Relaxed structures from a DFT study of these cases:
- the reaction Hf(NMe2)4 → Hf(NMe2)3* + NMe2* (Hf(NMe2)4 = tetrakis(dimethylamido)hafnium) on amorphous TiO2 with 4.1 OH per nm²
- the reaction O-H* + Hf(NMe2)4 → O-Hf(NMe2)3* + HNMe2 (Hf(NMe2)4 = tetrakis(dimethylamido)hafnium) on amorphous TiO2 with 4.1 OH per nm²
- tetrakis(dimethylamido)hafnium adsorbed on amorphous TiO2 with 4.1 OH per nm²

They can include metastable forms and reference structures, such as a clean host or a free molecule. Learned potentials proposed many of the starting structures, and made any amorphous part.

A slab (C8H30HfN4O75Ti36), relaxed in r2SCAN+rVV10 with the first 47 atoms held:
154
Lattice="13 0 0 -6.5 11.2583 0 0 0 35" pbc="T T F"
O 7.145 3.862 6
O -3.152 5.491 6.403
O 4.19 3.112 6.476
O 3.922 0.177 6.751
Ti 8.773 4.061 6.781
O -2.293 8.465 6.923
O 9.6 2.466 7.042
Ti 5.65 3.967 7.07
Ti -2.344 6.75 7.476
Ti 3.905 1.723 7.724
O 5.365 5.664 7.66
Ti -2.189 10.043 7.885
O -0.652 6.258 7.987
Ti 9.406 1.253 8.396
O 8.118 4.448 8.43
O 4.618 8.38 8.356
O 4.009 11.092 8.418
O 5.609 2.754 8.466
O 7.615 0.843 8.588
O 2.293 1.978 8.579
O -0.467 9.516 8.633
O -3.709 9.711 8.83
Ti 5.281 6.845 9.042
O 4.681 0.531 9.054
O -3.212 6.684 9.059
O 7.301 7.459 9.077
O 1.489 4.777 9.332
O 6.505 10.214 9.358
Ti 4.756 9.804 9.48
Ti 6.247 1.338 9.596
Ti 8.244 5.801 9.605
Ti 0.102 5.889 9.558
Ti -5.104 9.102 9.731
O 9.808 2.031 9.946
O 3.756 6.204 9.909
Ti 1.299 1.832 10.098
Ti 0.307 9.35 10.187
O 2.165 9.78 10.227
O -0.526 1.768 10.281
O 6.402 5.481 10.282
O 0.693 7.411 10.531
Ti 2.87 4.807 10.566
O -1.097 5.112 10.661
O 4.293 3.589 10.766
O 5.373 8.192 10.752
O -0.17 11.157 10.923
O 1.778 0.325 10.963
O 6.781 2.561 11.084
O 8.874 5.019 11.148
Ti 10.991 1.422 11.206
O 1.809 3.086 11.339
O -1.366 8.985 11.274
O 4.389 10.71 11.29
Ti 5.812 4.256 11.441
O -4.408 8.8 11.433
Ti -2.471 4.952 11.81
Ti 2.669 10.105 11.934
O 10.694 3.071 12.118
O 1.977 5.524 12.105
O 8.801 0.687 12.177
Ti 1.526 7.308 12.281
Ti -2.841 8.592 12.3
O 4.718 5.603 12.38
Ti 5.116 7.52 12.376
O 3.138 8.137 12.379
O 0.957 9.319 12.435
O -2.508 6.776 12.467
Ti 2.171 0.105 12.736
Ti 7.464 1.792 12.67
Ti -0.734 10.365 12.686
O -2.677 10.595 12.769
O 6.84 7.076 12.939
O 11.87 1.21 13.09
Ti 1.892 3.406 13.202
O 6.324 3.886 13.32
O 6.304 0.695 13.508
O 5.444 9.034 13.473
O 2.192 1.67 13.604
O -5.548 10.415 13.661
Ti -1.425 3.026 13.833
O -2.229 4.782 13.755
O 0.287 3.731 13.932
O 0.514 6.892 13.866
H 0.424 5.934 14.013
O -3.778 8.23 14.012
Ti 7.34 8.481 13.963
O -1.067 9.081 13.979
Ti 5.241 10.832 14.003
O 8.391 2.579 14.1
O 3.248 4.075 14.225
Ti 4.805 4.941 14.2
Ti -3.057 6.432 14.344
O 3.49 10.592 14.327
O 4.512 6.7 14.698
O 8.408 5.616 14.934
Ti 7.475 4.099 15.038
H 7.145 0.357 15.087
O 10.842 2.529 15.36
Ti -0.384 8.049 15.376
O -1.903 6.943 15.548
O 7.89 0.393 15.714
O 5.849 4.519 15.705
O 6.847 8.205 15.669
O 5.823 11.205 15.713
Ti 9.142 1.892 15.767
H 1.492 5.163 15.804
O 1.269 8.904 15.875
H -6.228 11.176 15.873
H 2.34 6.703 15.989
Ti 5.168 7.635 16.126
Ti 2.624 10.078 16.173
O 8.248 3.216 16.518
C 1.673 6.001 16.487
O 3.999 8.943 16.577
H 10.992 0.485 16.702
H -0.774 4.89 16.737
N 0.413 6.651 16.848
O 10.024 0.549 16.868
O -1.005 9.07 16.908
H -1.94 9.002 17.123
H 5.617 5.618 17.252
H 2.176 5.588 17.369
C -0.465 5.65 17.464
O 5.326 6.51 17.518
H -1.375 6.11 17.853
H 0.125 11.158 17.902
N 1.947 10.101 18.247
H 0.057 5.15 18.288
Hf 0.607 8.354 18.265
H 7.993 0.916 18.375
H 3.364 7.443 18.547
C 1.007 11.208 18.541
H -2.601 7.903 18.583
H 3.838 9.493 18.978
C 3.049 10.199 19.219
H 3.47 11.207 19.201
H 3.218 5.884 19.339
C 2.993 6.954 19.448
H -2.841 9.474 19.385
C -2.336 8.496 19.462
N 1.578 7.199 19.64
N -0.905 8.621 19.621
H 0.695 11.173 19.591
H 2.686 9.99 20.232
H 3.591 7.328 20.293
H -2.782 7.979 20.323
H 1.288 5.363 20.635
C 1.081 6.436 20.762
H 0.004 6.565 20.866
C -0.592 9.186 20.919
H -1.007 10.199 21.035
H 0.489 9.243 21.069
H 1.564 6.741 21.703
H -1.003 8.574 21.736

A slab (C8H30HfN4O75Ti36), relaxed in r2SCAN+rVV10 with the first 47 atoms held:
154
Lattice="13 0 0 -6.5 11.2583 0 0 0 35" pbc="T T F"
O 7.145 3.862 6
O -3.152 5.491 6.403
O 4.19 3.112 6.476
O 3.922 0.177 6.751
Ti 8.773 4.061 6.781
O -2.293 8.465 6.923
O 9.6 2.466 7.042
Ti 5.65 3.967 7.07
Ti -2.344 6.75 7.476
Ti 3.905 1.723 7.724
O 5.365 5.664 7.66
Ti -2.189 10.043 7.885
O -0.652 6.258 7.987
Ti 9.406 1.253 8.396
O 8.118 4.448 8.43
O 4.618 8.38 8.356
O 4.009 11.092 8.418
O 5.609 2.754 8.466
O 7.615 0.843 8.588
O 2.293 1.978 8.579
O -0.467 9.516 8.633
O -3.709 9.711 8.83
Ti 5.281 6.845 9.042
O 4.681 0.531 9.054
O -3.212 6.684 9.059
O 7.301 7.459 9.077
O 1.489 4.777 9.332
O 6.505 10.214 9.358
Ti 4.756 9.804 9.48
Ti 6.247 1.338 9.596
Ti 8.244 5.801 9.605
Ti 0.102 5.889 9.558
Ti -5.104 9.102 9.731
O 9.808 2.031 9.946
O 3.756 6.204 9.909
Ti 1.299 1.832 10.098
Ti 0.307 9.35 10.187
O 2.165 9.78 10.227
O -0.526 1.768 10.281
O 6.402 5.481 10.282
O 0.693 7.411 10.531
Ti 2.87 4.807 10.566
O -1.097 5.112 10.661
O 4.293 3.589 10.766
O 5.373 8.192 10.752
O -0.17 11.157 10.923
O 1.778 0.325 10.963
O 6.773 2.573 11.082
Ti 10.987 1.432 11.199
O 8.908 5.045 11.157
O 1.812 3.077 11.343
O -1.384 8.979 11.271
O 4.397 10.729 11.271
Ti 5.8 4.262 11.449
O -4.408 8.76 11.424
Ti -2.448 4.962 11.843
Ti 2.675 10.115 11.943
O 8.78 0.702 12.146
O 1.95 5.518 12.094
O 10.688 3.068 12.161
Ti 1.497 7.292 12.3
Ti -2.846 8.576 12.31
O 4.659 5.589 12.365
Ti 5.055 7.502 12.353
O 3.12 8.119 12.354
O 0.948 9.324 12.414
O -2.456 6.769 12.524
Ti 2.16 0.077 12.727
Ti 7.436 1.783 12.659
Ti -0.74 10.335 12.684
O -2.706 10.575 12.765
O 6.77 6.974 12.985
O 11.927 1.204 13.082
Ti 1.876 3.374 13.214
O 6.287 3.897 13.329
O 5.448 8.991 13.447
O 6.271 0.687 13.497
O 2.185 1.633 13.597
O -5.593 10.347 13.613
O -2.18 4.787 13.817
Ti -1.462 3.024 13.883
O 0.268 3.663 13.945
O 0.469 6.841 13.864
Ti 5.452 10.827 13.901
H 0.281 5.894 13.976
O -3.829 8.19 14.006
Ti 7.285 8.358 13.993
O -1.109 9.08 13.97
O 3.518 10.532 14.013
O 8.345 2.576 14.101
O 3.219 4.047 14.243
Ti 4.747 4.969 14.199
Ti -3.012 6.459 14.411
O 4.352 6.706 14.68
O 8.454 5.597 14.935
H 7.131 0.333 14.96
Ti 7.433 4.136 15.022
O 1.498 8.896 15.247
O 10.767 2.443 15.378
Ti -0.184 8.185 15.387
O 7.868 0.32 15.605
O -1.91 7.059 15.629
Ti 2.777 10.087 15.62
O 5.841 4.664 15.689
O 6.726 8.104 15.691
H -3.119 9.809 15.75
O 5.791 11.156 15.653
Ti 9.042 1.876 15.774
H 1.14 5.219 16.115
H 6.296 10.494 16.15
H -0.634 5.112 16.226
Ti 5.024 7.567 16.155
H -4.72 10.102 16.402
O 8.126 3.185 16.509
O 4.015 9.021 16.455
H -1.269 10.131 16.632
C 0.265 5.467 16.732
C -3.654 10.028 16.677
O 9.838 0.388 16.828
O -0.789 9.311 16.787
H 10.809 0.402 16.869
N 0.191 6.905 16.989
H -3.37 11.037 17.033
H 2.289 7.015 17.294
H 5.394 5.671 17.56
O 5.011 6.556 17.646
H 0.371 4.908 17.669
N -3.442 9.011 17.669
C 1.354 7.289 17.796
H 8.099 5.041 17.902
H 8.026 6.811 17.934
Hf -1.932 7.612 17.874
H 1.36 8.362 17.984
H 10.341 3.945 18.134
C 8.464 5.938 18.416
N -3.086 6.012 18.381
H 7.659 9.211 18.581
C -2.485 4.774 18.836
H 1.331 6.78 18.766
C -4.268 9.264 18.835
H -1.403 4.884 18.961
H -0.147 9.766 19.117
H -4.079 10.261 19.262
H 8.093 5.889 19.452
H -4.08 8.527 19.618
N -1.186 8.04 19.739
H 10.11 4.466 19.812
C -0.339 9.183 20.02
H 0.634 8.88 20.438
H -2.157 6.506 20.796
H -0.809 9.851 20.757
C -1.469 7.332 20.971
H -0.553 6.928 21.431
H -1.927 8.001 21.716

A slab (C8H30HfN4O75Ti36), relaxed in r2SCAN+rVV10 with the first 47 atoms held:
154
Lattice="13 0 0 -6.5 11.2583 0 0 0 35" pbc="T T F"
O 7.145 3.862 6
O -3.152 5.491 6.403
O 4.19 3.112 6.476
O 3.922 0.177 6.751
Ti 8.773 4.061 6.781
O -2.293 8.465 6.923
O 9.6 2.466 7.042
Ti 5.65 3.967 7.07
Ti -2.344 6.75 7.476
Ti 3.905 1.723 7.724
O 5.365 5.664 7.66
Ti -2.189 10.043 7.885
O -0.652 6.258 7.987
Ti 9.406 1.253 8.396
O 8.118 4.448 8.43
O 4.618 8.38 8.356
O 4.009 11.092 8.418
O 5.609 2.754 8.466
O 7.615 0.843 8.588
O 2.293 1.978 8.579
O -0.467 9.516 8.633
O -3.709 9.711 8.83
Ti 5.281 6.845 9.042
O 4.681 0.531 9.054
O -3.212 6.684 9.059
O 7.301 7.459 9.077
O 1.489 4.777 9.332
O 6.505 10.214 9.358
Ti 4.756 9.804 9.48
Ti 6.247 1.338 9.596
Ti 8.244 5.801 9.605
Ti 0.102 5.889 9.558
Ti -5.104 9.102 9.731
O 9.808 2.031 9.946
O 3.756 6.204 9.909
Ti 1.299 1.832 10.098
Ti 0.307 9.35 10.187
O 2.165 9.78 10.227
O -0.526 1.768 10.281
O 6.402 5.481 10.282
O 0.693 7.411 10.531
Ti 2.87 4.807 10.566
O -1.097 5.112 10.661
O 4.293 3.589 10.766
O 5.373 8.192 10.752
O -0.17 11.157 10.923
O 1.778 0.325 10.963
O 6.783 2.565 11.078
O 8.878 5.026 11.15
Ti 10.991 1.423 11.206
O 1.813 3.084 11.34
O -1.359 8.981 11.299
O 4.392 10.711 11.292
Ti 5.813 4.256 11.438
O -4.415 8.792 11.432
Ti -2.466 4.954 11.815
Ti 2.668 10.113 11.943
O 10.689 3.072 12.124
O 1.98 5.528 12.107
O 8.798 0.696 12.167
Ti 1.526 7.309 12.274
Ti -2.856 8.589 12.297
O 4.719 5.6 12.372
Ti 5.113 7.517 12.377
O 3.139 8.139 12.38
O 0.958 9.324 12.436
O -2.498 6.778 12.473
Ti 2.166 0.085 12.737
Ti 7.463 1.802 12.666
Ti -0.731 10.369 12.693
O -2.68 10.574 12.779
O 6.841 7.057 12.948
O 11.888 1.21 13.078
Ti 1.906 3.383 13.202
O 6.334 3.89 13.318
O 6.295 0.713 13.497
O 5.458 9.019 13.477
O 2.191 1.646 13.607
O -5.543 10.389 13.667
Ti -1.415 3.022 13.83
O -2.188 4.793 13.755
O 0.454 6.903 13.822
O 0.302 3.712 13.932
H 0.357 5.944 13.96
O -3.769 8.223 14.019
Ti 7.335 8.445 13.988
O -1.023 9.142 14.05
Ti 5.252 10.825 13.979
O 8.394 2.587 14.095
O 3.28 4.04 14.208
Ti 4.817 4.941 14.19
O 3.492 10.59 14.266
Ti -3.016 6.438 14.36
O 4.496 6.698 14.674
O 8.453 5.612 14.934
Ti 7.486 4.116 15.037
H 7.138 0.351 15.092
O 10.838 2.536 15.352
Ti -0.346 8.06 15.385
H 1.506 5.117 15.601
H 2.286 6.705 15.602
O -1.861 6.949 15.571
O 7.893 0.383 15.707
O 5.872 4.578 15.701
O 6.835 8.122 15.687
O 5.828 11.216 15.687
Ti 9.135 1.896 15.753
O 1.322 8.877 15.828
H -6.223 11.213 15.847
Ti 5.144 7.583 16.141
Ti 2.651 10.071 16.131
C 1.772 5.976 16.222
O 8.238 3.215 16.514
H -0.652 4.841 16.542
O 4.047 8.964 16.498
H 11.003 0.488 16.652
O 10.035 0.544 16.823
N 0.566 6.565 16.81
H 2.486 5.617 16.968
O -0.869 8.968 17.025
C -0.304 5.506 17.341
H -1.756 8.741 17.326
H 5.508 5.629 17.418
O 5.166 6.519 17.599
H -1.188 5.936 17.815
H 0.286 11.173 17.958
H 0.223 4.896 18.081
N 2.048 10.018 18.232
Hf 0.809 8.179 18.269
H 8.191 0.84 18.502
C 1.165 11.143 18.601
H 2.254 5.058 18.659
H 3.845 10.937 18.872
H 3.828 9.163 18.991
C 3.232 10.066 19.111
H -1.468 10.162 19.139
C 2.486 5.638 19.547
N 1.965 6.986 19.477
H -2.684 8.941 19.564
H 0.846 11.048 19.646
H 3.578 5.64 19.666
N -0.666 8.286 19.697
C -1.676 9.322 19.802
H 2.925 10.154 20.156
H 2.06 5.102 20.41
H -1.965 6.824 20.497
H -0.243 6.421 20.575
C -0.958 7.238 20.66
C 2.207 7.613 20.774
H -1.73 9.717 20.827
H 1.713 8.586 20.853
H 3.279 7.757 20.958
H 1.81 6.99 21.587
H -0.933 7.618 21.693

A slab (C8H30HfN4O75Ti36), relaxed in r2SCAN+rVV10 with the first 47 atoms held:
154
Lattice="13 0 0 -6.5 11.2583 0 0 0 35" pbc="T T F"
O 7.145 3.862 6
O -3.152 5.491 6.403
O 4.19 3.112 6.476
O 3.922 0.177 6.751
Ti 8.773 4.061 6.781
O -2.293 8.465 6.923
O 9.6 2.466 7.042
Ti 5.65 3.967 7.07
Ti -2.344 6.75 7.476
Ti 3.905 1.723 7.724
O 5.365 5.664 7.66
Ti -2.189 10.043 7.885
O -0.652 6.258 7.987
Ti 9.406 1.253 8.396
O 8.118 4.448 8.43
O 4.618 8.38 8.356
O 4.009 11.092 8.418
O 5.609 2.754 8.466
O 7.615 0.843 8.588
O 2.293 1.978 8.579
O -0.467 9.516 8.633
O -3.709 9.711 8.83
Ti 5.281 6.845 9.042
O 4.681 0.531 9.054
O -3.212 6.684 9.059
O 7.301 7.459 9.077
O 1.489 4.777 9.332
O 6.505 10.214 9.358
Ti 4.756 9.804 9.48
Ti 6.247 1.338 9.596
Ti 8.244 5.801 9.605
Ti 0.102 5.889 9.558
Ti -5.104 9.102 9.731
O 9.808 2.031 9.946
O 3.756 6.204 9.909
Ti 1.299 1.832 10.098
Ti 0.307 9.35 10.187
O 2.165 9.78 10.227
O -0.526 1.768 10.281
O 6.402 5.481 10.282
O 0.693 7.411 10.531
Ti 2.87 4.807 10.566
O -1.097 5.112 10.661
O 4.293 3.589 10.766
O 5.373 8.192 10.752
O -0.17 11.157 10.923
O 1.778 0.325 10.963
O 6.773 2.57 11.09
Ti 10.986 1.427 11.195
O 8.893 5.029 11.152
O 1.814 3.08 11.337
O -1.38 8.983 11.269
O 4.394 10.724 11.275
Ti 5.803 4.26 11.449
O -4.403 8.778 11.431
Ti -2.46 4.954 11.828
Ti 2.671 10.124 11.947
O 10.686 3.061 12.143
O 1.957 5.514 12.096
O 8.78 0.715 12.151
Ti 1.508 7.296 12.295
Ti -2.834 8.587 12.315
O 4.675 5.593 12.371
Ti 5.068 7.505 12.357
O 3.126 8.123 12.357
O 0.952 9.325 12.425
O -2.48 6.77 12.498
Ti 2.167 0.09 12.726
Ti 7.443 1.801 12.678
Ti -0.732 10.345 12.688
O -2.693 10.594 12.764
O 6.792 7.006 12.98
O 11.905 1.2 13.085
Ti 1.876 3.393 13.204
O 6.294 3.899 13.334
O 5.444 9.006 13.445
O 6.279 0.695 13.499
O 2.189 1.652 13.587
O -5.596 10.372 13.61
O -2.228 4.766 13.788
Ti -1.47 3.024 13.87
O 0.255 3.674 13.913
O 0.506 6.86 13.871
Ti 5.417 10.825 13.908
H 0.318 5.912 13.983
O -3.81 8.22 14.03
Ti 7.307 8.397 13.98
O -1.121 9.06 13.952
O 3.479 10.521 14.022
O 8.35 2.592 14.131
O 3.21 4.072 14.247
Ti 4.757 4.965 14.203
Ti -3.019 6.454 14.381
O 4.398 6.718 14.674
H 7.094 0.38 15.039
Ti 7.442 4.149 15.046
O 8.433 5.623 14.95
O 10.786 2.448 15.382
Ti -0.293 8.131 15.397
O 1.372 8.971 15.386
O 7.858 0.381 15.647
O -1.843 6.938 15.552
Ti 2.718 10.11 15.64
O 5.832 4.642 15.702
O 6.74 8.194 15.689
O 5.79 11.146 15.656
Ti 9.059 1.912 15.806
H 0.853 4.929 16.003
Ti 5.038 7.617 16.138
H 6.272 10.443 16.118
H -0.859 5.122 16.428
O 3.988 9.04 16.44
O 8.18 3.248 16.542
H 2.449 6.727 16.524
O 9.847 0.398 16.834
C 0.159 5.333 16.751
O -0.982 9.179 16.839
H -1.88 9.518 16.756
H 10.819 0.387 16.851
N 0.375 6.775 16.925
C 1.77 6.941 17.359
H 8.502 7.102 17.375
H 5.417 5.702 17.497
H -3.192 5.92 17.532
O 5.072 6.598 17.624
H 0.345 4.807 17.693
H 1.973 7.955 17.705
C -3.784 6.656 18.083
H 0.773 10.265 18.059
H 2.011 6.246 18.169
Hf -0.912 7.678 18.567
N -2.935 7.656 18.699
H 8.632 6.109 18.838
H -4.453 9.113 18.926
C 0.733 10.271 19.15
H 0.341 11.254 19.449
C -3.701 8.571 19.521
H 1.761 10.2 19.539
N -0.1 9.193 19.645
H -2.262 5.114 19.682
H -0.838 4.076 19.873
N -0.449 6.163 19.881
H -3.048 9.312 19.987
C -1.297 5.029 20.184
H 1.383 5.155 20.27
H -4.243 8.042 20.318
H 1.442 6.923 20.401
C 0.814 6.047 20.579
C -0.232 9.25 21.088
H -1.489 4.949 21.265
H -0.715 10.185 21.407
H -0.835 8.416 21.453
H 0.746 9.203 21.589
H 0.66 5.962 21.666

A slab (C8H30HfN4O75Ti36), relaxed in r2SCAN+rVV10 with the first 47 atoms held:
154
Lattice="13 0 0 -6.5 11.2583 0 0 0 35" pbc="T T F"
O 7.145 3.862 6
O -3.152 5.491 6.403
O 4.19 3.112 6.476
O 3.922 0.177 6.751
Ti 8.773 4.061 6.781
O -2.293 8.465 6.923
O 9.6 2.466 7.042
Ti 5.65 3.967 7.07
Ti -2.344 6.75 7.476
Ti 3.905 1.723 7.724
O 5.365 5.664 7.66
Ti -2.189 10.043 7.885
O -0.652 6.258 7.987
Ti 9.406 1.253 8.396
O 8.118 4.448 8.43
O 4.618 8.38 8.356
O 4.009 11.092 8.418
O 5.609 2.754 8.466
O 7.615 0.843 8.588
O 2.293 1.978 8.579
O -0.467 9.516 8.633
O -3.709 9.711 8.83
Ti 5.281 6.845 9.042
O 4.681 0.531 9.054
O -3.212 6.684 9.059
O 7.301 7.459 9.077
O 1.489 4.777 9.332
O 6.505 10.214 9.358
Ti 4.756 9.804 9.48
Ti 6.247 1.338 9.596
Ti 8.244 5.801 9.605
Ti 0.102 5.889 9.558
Ti -5.104 9.102 9.731
O 9.808 2.031 9.946
O 3.756 6.204 9.909
Ti 1.299 1.832 10.098
Ti 0.307 9.35 10.187
O 2.165 9.78 10.227
O -0.526 1.768 10.281
O 6.402 5.481 10.282
O 0.693 7.411 10.531
Ti 2.87 4.807 10.566
O -1.097 5.112 10.661
O 4.293 3.589 10.766
O 5.373 8.192 10.752
O -0.17 11.157 10.923
O 1.778 0.325 10.963
O 6.772 2.572 11.085
Ti 10.988 1.43 11.197
O 8.907 5.046 11.157
O 1.808 3.078 11.345
O -1.388 8.98 11.264
O 4.396 10.729 11.268
Ti 5.799 4.262 11.447
O -4.404 8.764 11.432
Ti -2.449 4.962 11.843
Ti 2.676 10.117 11.942
O 8.78 0.706 12.147
O 1.949 5.521 12.092
O 10.689 3.064 12.158
O 4.653 5.595 12.349
Ti 1.503 7.295 12.297
O 3.122 8.129 12.346
Ti -2.836 8.575 12.321
Ti 5.056 7.508 12.356
O 0.946 9.326 12.413
O -2.451 6.767 12.528
Ti 2.161 0.076 12.728
Ti 7.437 1.783 12.661
Ti -0.74 10.335 12.679
O -2.703 10.585 12.763
O 6.774 6.969 12.981
O 11.941 1.202 13.077
Ti 1.87 3.372 13.219
O 6.267 3.905 13.332
O 5.461 8.997 13.445
O 6.271 0.683 13.499
O 2.184 1.632 13.598
O -5.579 10.344 13.632
O -2.176 4.781 13.809
Ti -1.463 3.018 13.879
O 0.491 6.854 13.874
O -1.136 9.054 13.941
Ti 5.463 10.83 13.905
O 0.267 3.663 13.962
H 0.304 5.908 13.99
O -3.808 8.183 14.034
Ti 7.3 8.348 13.99
O 3.524 10.543 14.004
O 8.332 2.597 14.097
O 3.214 4.048 14.243
Ti 4.731 4.986 14.18
Ti -2.982 6.455 14.426
O 4.317 6.731 14.631
O 8.488 5.593 14.945
H 7.118 0.351 14.963
Ti 7.416 4.165 15.016
O 1.474 8.955 15.237
O 10.741 2.44 15.361
Ti -0.183 8.206 15.378
O 7.863 0.345 15.598
Ti 2.782 10.116 15.612
O 5.834 4.747 15.672
O -1.833 6.941 15.668
O 6.721 8.065 15.673
O 5.792 11.182 15.654
Ti 9.011 1.902 15.778
H -3.238 9.87 15.948
Ti 5.007 7.559 16.119
H -0.167 5.19 16.16
H 6.288 10.526 16.166
H 1.572 5.516 16.298
O 4.036 9.041 16.41
O 8.059 3.201 16.501
H -4.863 9.902 16.583
H -1.444 10.083 16.555
O -0.897 9.313 16.739
O 9.829 0.411 16.824
C 0.597 5.639 16.792
H 10.799 0.439 16.861
H -2.098 4.574 16.882
C -3.805 9.867 16.885
N 0.314 7.054 17.034
H 2.354 7.499 17.396
H -3.612 10.808 17.431
H 5.29 5.678 17.566
O 4.917 6.569 17.624
H 0.628 5.078 17.734
N -3.539 8.694 17.673
C -2.301 4.433 17.945
Hf -1.835 7.532 17.889
C 1.379 7.605 17.878
H 9.748 3.892 18.026
H 1.194 8.659 18.092
H -1.514 3.774 18.35
H 7.445 8.432 18.26
N -2.366 5.698 18.645
C -4.552 8.54 18.701
H 1.428 7.07 18.831
H -4.369 7.648 19.304
H -1.991 10.224 19.283
H -4.577 9.405 19.383
N -1.212 8.315 19.679
H 9.128 5.06 19.986
C -2.854 5.479 19.995
C -1.355 9.717 20.011
H -0.382 10.235 20.029
H -0.31 6.575 20.433
H -2.218 4.766 20.542
H -2.874 6.411 20.561
C -0.432 7.631 20.686
H 0.57 8.071 20.8
H -1.808 9.85 21.005
H -0.916 7.686 21.673

A slab (C8H30HfN4O75Ti36), relaxed in r2SCAN+rVV10 with the first 47 atoms held:
154
Lattice="13 0 0 -6.5 11.2583 0 0 0 35" pbc="T T F"
O 7.145 3.862 6
O -3.152 5.491 6.403
O 4.19 3.112 6.476
O 3.922 0.177 6.751
Ti 8.773 4.061 6.781
O -2.293 8.465 6.923
O 9.6 2.466 7.042
Ti 5.65 3.967 7.07
Ti -2.344 6.75 7.476
Ti 3.905 1.723 7.724
O 5.365 5.664 7.66
Ti -2.189 10.043 7.885
O -0.652 6.258 7.987
Ti 9.406 1.253 8.396
O 8.118 4.448 8.43
O 4.618 8.38 8.356
O 4.009 11.092 8.418
O 5.609 2.754 8.466
O 7.615 0.843 8.588
O 2.293 1.978 8.579
O -0.467 9.516 8.633
O -3.709 9.711 8.83
Ti 5.281 6.845 9.042
O 4.681 0.531 9.054
O -3.212 6.684 9.059
O 7.301 7.459 9.077
O 1.489 4.777 9.332
O 6.505 10.214 9.358
Ti 4.756 9.804 9.48
Ti 6.247 1.338 9.596
Ti 8.244 5.801 9.605
Ti 0.102 5.889 9.558
Ti -5.104 9.102 9.731
O 9.808 2.031 9.946
O 3.756 6.204 9.909
Ti 1.299 1.832 10.098
Ti 0.307 9.35 10.187
O 2.165 9.78 10.227
O -0.526 1.768 10.281
O 6.402 5.481 10.282
O 0.693 7.411 10.531
Ti 2.87 4.807 10.566
O -1.097 5.112 10.661
O 4.293 3.589 10.766
O 5.373 8.192 10.752
O -0.17 11.157 10.923
O 1.778 0.325 10.963
O 6.787 2.578 11.067
Ti 10.987 1.42 11.194
O 8.899 5.04 11.156
O 1.808 3.08 11.342
O -1.373 8.978 11.303
O 4.395 10.719 11.277
Ti 5.807 4.259 11.445
O -4.401 8.734 11.43
Ti -2.454 4.948 11.832
Ti 2.663 10.124 11.961
O 10.703 3.055 12.14
O 1.96 5.512 12.103
O 8.783 0.72 12.156
Ti 1.505 7.297 12.306
Ti -2.848 8.579 12.323
O 4.686 5.586 12.375
Ti 5.071 7.498 12.357
O 3.129 8.121 12.362
O 0.942 9.349 12.435
O -2.438 6.766 12.524
Ti 2.151 0.102 12.731
Ti 7.467 1.846 12.667
Ti -0.748 10.408 12.654
O -2.71 10.599 12.723
O 6.805 6.983 12.991
O 11.912 1.19 13.082
Ti 1.872 3.411 13.213
O 6.341 3.9 13.318
O 6.264 0.761 13.454
O 5.462 8.974 13.454
O 2.159 1.662 13.59
O -5.593 10.347 13.595
O -2.229 4.74 13.784
Ti -1.453 2.997 13.874
O 0.257 3.682 13.948
O 0.494 6.907 13.859
Ti 5.403 10.799 13.895
H 0.246 5.975 13.971
Ti 7.332 8.371 13.984
O -1.131 9.243 14.043
O 3.486 10.471 14.008
O 8.391 2.608 14.121
O -3.765 8.19 14.059
O 3.253 4.038 14.229
Ti 4.786 4.95 14.201
Ti -2.928 6.427 14.412
O 4.403 6.688 14.69
H 7.12 0.362 14.933
Ti 7.497 4.152 15.048
O 8.522 5.619 15.016
H 4.267 0.723 15.286
O 10.791 2.412 15.381
Ti -0.371 8.3 15.399
O 1.441 8.847 15.428
O 7.884 0.333 15.541
O -1.655 6.824 15.554
Ti 2.724 10.032 15.645
O 5.768 11.12 15.639
O 5.882 4.638 15.692
O 6.763 8.164 15.687
Ti 9.067 1.866 15.79
H -4.558 11.211 15.852
Ti 5.058 7.582 16.149
H 6.301 10.455 16.101
C 4.412 0.871 16.368
O 8.183 3.202 16.536
O 4.017 9 16.463
H 5.474 0.733 16.587
H 4.16 1.921 16.586
O 9.819 0.355 16.835
C 2.198 0.136 16.906
H 10.789 0.34 16.88
O -0.876 9.008 16.895
H 1.865 1.162 17.134
N -2.891 11.212 17.146
H -2.322 7.355 17.285
H 8.366 7.656 17.397
H 5.435 5.654 17.482
H -4.888 10.709 17.529
O 5.123 6.559 17.632
H 0.688 10.657 17.737
H 8.819 6.014 17.891
C 8.888 7.075 18.157
N -2.703 7.505 18.223
Hf -2.123 9.8 18.396
H -1.967 5.59 18.794
C 0.733 10.857 18.807
H 7.456 0.669 18.938
H -0.848 6.951 19.047
C -1.893 6.639 19.1
H 8.394 7.233 19.113
H 1.585 10.297 19.224
N -0.514 10.484 19.447
H 3.043 0.676 19.551
N -3.488 9.854 19.951
H -2.231 6.726 20.131
H 1.521 0.084 20.238
C -3.885 11.223 20.263
H -3.686 7.95 20.825
C -0.443 10.733 20.874
H -5.126 8.968 20.963
C -4.024 8.975 20.96
H 6.237 0.538 21.091
H 2.952 0.26 21.269
H 0.384 10.17 21.333
H -1.369 10.435 21.364
H -3.711 9.289 21.969
